Relaxed structures: Zn0.1875Mg0.8125Se0.375Te0.625/Hg0.25Cd0.75S0.375Se0.4375Te0.1875 on GaSb(001)

Each layer is strained to the substrate's lattice, and an alloy is one quasirandom cell.

Bulk Zn0.1875Mg0.8125Se0.375Te0.625, strained in its (001) plane (13 Mg, 6 Se, 10 Te and 3 Zn atoms), relaxed in r2SCAN+rVV10:
32
Lattice="8.6394 0 0 0 8.6394 0 0 0 12.5713" pbc="T T T"
Zn 4.224 4.349 0.658
Mg 0.156 4.324 0.821
Mg 4.266 8.636 0.758
Mg 0 8.621 0.972
Se 2.292 4.325 2.227
Te 6.378 4.353 2.203
Se 2.206 0 2.308
Se 6.394 0.003 2.262
Mg 2.216 2.188 3.689
Mg 2.229 6.457 3.689
Mg 6.409 2.072 3.801
Mg 6.443 6.609 3.829
Te 0.034 2.114 5.398
Te 0.057 6.527 5.401
Te 4.265 2.195 5.536
Te 4.286 6.461 5.518
Mg 0.002 4.323 7.044
Zn 4.289 4.341 7.064
Mg 0.169 8.636 7.209
Mg 4.204 8.633 7.206
Te 6.389 4.312 8.64
Te 6.479 0.015 8.732
Te 2.232 4.364 8.711
Se 2.212 8.546 8.808
Mg 2.305 2.029 10.259
Zn 2.274 6.516 10.266
Mg 6.332 2.193 10.407
Mg 6.328 6.452 10.366
Te 0.042 2.112 11.823
Te 0.093 6.513 11.759
Se 4.206 6.452 11.849
Se 4.263 2.202 11.927

Bulk Hg0.25Cd0.75S0.375Se0.4375Te0.1875, strained in its (001) plane (12 Cd, 4 Hg, 6 S, 7 Se and 3 Te atoms), relaxed in r2SCAN+rVV10:
32
Lattice="8.6394 0 0 0 8.6394 0 0 0 12.182" pbc="T T T"
Cd 0.011 8.629 0.447
Cd 4.303 0.075 0.512
Cd 4.33 4.243 0.749
Cd 8.622 4.308 0.668
Te 6.499 0.069 2.216
Se 2.134 4.291 2.244
Se 6.501 4.269 2.234
Te 2.137 0.011 2.259
Hg 6.471 6.432 3.767
Cd 2.086 2.243 3.947
Cd 6.544 2.261 3.938
Cd 2.16 6.379 3.887
Se 4.336 2.223 5.385
S 8.616 2.228 5.399
Se 4.349 6.413 5.394
Se 8.606 6.424 5.389
Hg 8.548 0.057 6.797
Cd 8.56 4.27 6.935
Hg 4.448 8.636 6.865
Cd 4.401 4.316 7.012
Te 2.151 0.008 8.448
S 6.513 0.041 8.42
Se 2.138 4.292 8.384
S 6.504 4.284 8.432
Hg 6.529 6.497 9.78
Cd 6.489 2.166 9.878
Cd 2.093 6.346 10.011
Cd 2.157 2.275 10.068
S 4.366 2.229 11.34
S 8.597 2.211 11.356
Se 4.357 6.415 11.376
S 8.592 6.41 11.373

A superlattice of the two layers (19 Cd, 5 Hg, 20 Mg, 7 S, 21 Se, 20 Te and 4 Zn atoms), relaxed in r2SCAN:
96
Lattice="8.6394 0 0 0 8.6394 0 0 0 37.1093" pbc="T T T"
Mg 0.014 0.065 0.802
Mg 0.098 4.254 0.759
Mg 4.305 8.638 0.84
Zn 4.239 4.305 0.864
Se 2.156 0.015 2.249
Se 6.483 0.021 2.227
Se 2.193 4.303 2.243
Te 6.439 4.296 2.287
Mg 2.165 6.475 3.634
Mg 2.178 2.162 3.678
Mg 6.463 2.016 3.841
Mg 6.481 6.618 3.773
Te 0.057 2.097 5.438
Te 0.048 6.537 5.393
Te 4.278 6.463 5.406
Te 4.261 2.176 5.476
Mg 0.012 4.336 7.013
Zn 4.295 4.347 6.962
Mg 4.187 8.607 7.117
Mg 0.156 8.613 7.207
Te 6.379 4.323 8.566
Te 2.255 4.385 8.635
Te 6.445 0.006 8.669
Se 2.222 8.57 8.749
Mg 2.308 2.067 10.18
Zn 2.276 6.535 10.176
Mg 6.323 2.198 10.309
Mg 6.315 6.45 10.295
Te 0.037 2.123 11.728
Te 0.091 6.518 11.657
Se 4.266 2.194 11.836
Se 4.202 6.455 11.763
Zn 4.219 4.346 13.116
Mg 4.286 8.626 13.224
Mg 0.165 4.341 13.288
Mg 0.016 8.618 13.428
Te 6.381 4.354 14.632
Se 2.295 4.332 14.689
Se 6.418 8.628 14.722
Se 2.216 8.629 14.771
Mg 2.221 2.185 16.123
Mg 6.434 2.081 16.209
Mg 2.235 6.456 16.157
Mg 6.425 6.579 16.263
Te 0.033 2.214 17.798
Te 0.039 6.426 17.824
Te 4.296 2.208 17.911
Te 4.295 6.439 17.969
Cd 0.066 0.005 19.486
Cd 4.257 0.028 19.61
Cd 0.025 4.312 19.677
Cd 4.294 4.297 19.782
Te 6.518 0.075 21.228
Se 6.511 4.284 21.225
Se 2.127 4.306 21.316
Te 2.119 0.011 21.371
Hg 6.485 6.442 22.787
Cd 6.543 2.278 22.947
Cd 2.086 2.265 23.018
Cd 2.149 6.374 22.982
Se 4.35 2.231 24.426
S 8.599 2.235 24.441
Se 4.368 6.41 24.434
Se 8.586 6.42 24.454
Hg 8.554 0.064 25.841
Hg 4.439 8.636 25.897
Cd 8.558 4.262 25.99
Cd 4.398 4.317 26.055
Se 2.138 4.297 27.439
Te 2.152 0.012 27.498
S 6.508 0.047 27.454
S 6.499 4.284 27.475
Hg 6.525 6.504 28.803
Cd 6.486 2.168 28.912
Cd 2.152 2.278 29.122
Cd 2.088 6.352 29.069
S 4.375 2.233 30.382
S 8.58 2.211 30.401
Se 4.369 6.407 30.414
S 8.574 6.41 30.413
Cd 4.343 0.07 31.715
Cd 8.608 8.627 31.676
Cd 8.582 4.309 31.891
Cd 4.365 4.242 31.975
Te 2.146 0.005 33.407
Se 2.13 4.285 33.413
Te 6.487 0.072 33.487
Se 6.502 4.281 33.52
Cd 2.164 6.378 35.026
Cd 2.1 2.23 35.081
Hg 6.453 6.443 35.077
Cd 6.53 2.267 35.227
S 0.039 2.16 36.609
Se 4.272 2.232 36.622
Se 4.27 6.389 36.64
Se 0.035 6.476 36.599
